Relaxed crystal structures

Na2MgSnTe4 (I-42m), relaxed in r2SCAN+rVV10:
{"group": "I-42m", "cell": {"a": 6.347, "c": 14.773}, "sites": [["Na", "4d", 0, 0.5, 0.25], ["Mg", "2a", 0, 0, 0], ["Sn", "2b", 0, 0, 0.5], ["Te", "8i", 0.2534, 0.2534, 0.1118]]}

Na2MgSnTe4 (Pc), relaxed in r2SCAN+rVV10:
{"group": "Pn", "cell": {"a": 11.641, "b": 6.608, "c": 6.692, "beta": 90.3}, "sites": [["Na", "2a", 0.25, 0.2463, 0], ["Na", "2a", 0.0008, 0.7514, -0.0641], ["Mg", "2a", 0.7502, 0.3082, -0.0703], ["Sn", "2a", 0.4999, 0.8328, -0.1111], ["Te", "2a", 0.2202, 0.273, 0.5132], ["Te", "2a", 0.778, 0.2601, 0.5106], ["Te", "2a", 0.0142, 0.7557, 0.4488], ["Te", "2a", 0.4844, 0.7556, 0.4856]]}

Li2MgSnTe4 (Pc), relaxed in r2SCAN+rVV10:
{"group": "Pn", "cell": {"a": 9.097, "b": 7.757, "c": 7.377, "beta": 90.28}, "sites": [["Li", "2a", 0.25, 0.3298, 0], ["Li", "2a", -0.0053, 0.8448, -0.0078], ["Mg", "2a", 0.7415, 0.326, -0.0018], ["Sn", "2a", 0.4946, 0.829, -0.0013], ["Te", "2a", 0.2438, 0.3335, 0.3726], ["Te", "2a", 0.744, 0.3354, 0.3779], ["Te", "2a", -0.0091, 0.8385, 0.3678], ["Te", "2a", 0.4999, 0.8206, 0.3731]]}

Li2PbMgS4 (Pmn21), relaxed in r2SCAN:
{"group": "Pmn2_1", "cell": {"a": 7.991, "b": 7.024, "c": 6.527}, "sites": [["Li", "4b", 0.251, 0.3322, 0], ["Mg", "2a", 0, 0.837, -0.001], ["Pb", "2a", 0, 0.1654, 0.5035], ["S", "4b", 0.2532, 0.3384, 0.3749], ["S", "2a", 0, 0.8301, 0.3757], ["S", "2a", 0, 0.1699, 0.8879]]}

Li2MgSnTe4 (I-4), relaxed in r2SCAN:
{"group": "I-4", "cell": {"a": 6.506, "c": 12.51}, "sites": [["Li", "2a", 0, 0, 0], ["Li", "2c", 0, 0.5, 0.25], ["Mg", "2d", 0, 0.5, 0.75], ["Sn", "2b", 0, 0, 0.5], ["Te", "8g", 0.2504, 0.2559, 0.1267]]}

Li2MgSiPo4 (I-4), relaxed in r2SCAN:
{"group": "I-4", "cell": {"a": 6.663, "c": 12.225}, "sites": [["Li", "2a", 0, 0, 0], ["Li", "2c", 0, 0.5, 0.25], ["Mg", "2d", 0, 0.5, 0.75], ["Si", "2b", 0, 0, 0.5], ["Po", "8g", 0.2648, 0.2742, 0.1218]]}

Li2MgSnTe4 (I-42m), relaxed in r2SCAN:
{"group": "I-42m", "cell": {"a": 6.354, "c": 12.974}, "sites": [["Li", "4d", 0, 0.5, 0.25], ["Mg", "2a", 0, 0, 0], ["Sn", "2b", 0, 0, 0.5], ["Te", "8i", 0.2533, 0.2533, 0.1284]]}

Li2MgSnTe4 (P2/m), relaxed in r2SCAN+rVV10:
{"group": "P2/m", "cell": {"a": 7.266, "b": 4.142, "c": 7.37, "beta": 108.81}, "sites": [["Sn", "1a", 0, 0, 0], ["Mg", "1e", 0.5, 0.5, 0], ["Li", "1f", 0, 0.5, 0.5], ["Li", "1g", 0.5, 0, 0.5], ["Te", "2m", 0.7525, 0, 0.2412], ["Te", "2n", 0.2559, 0.5, 0.2512]]}
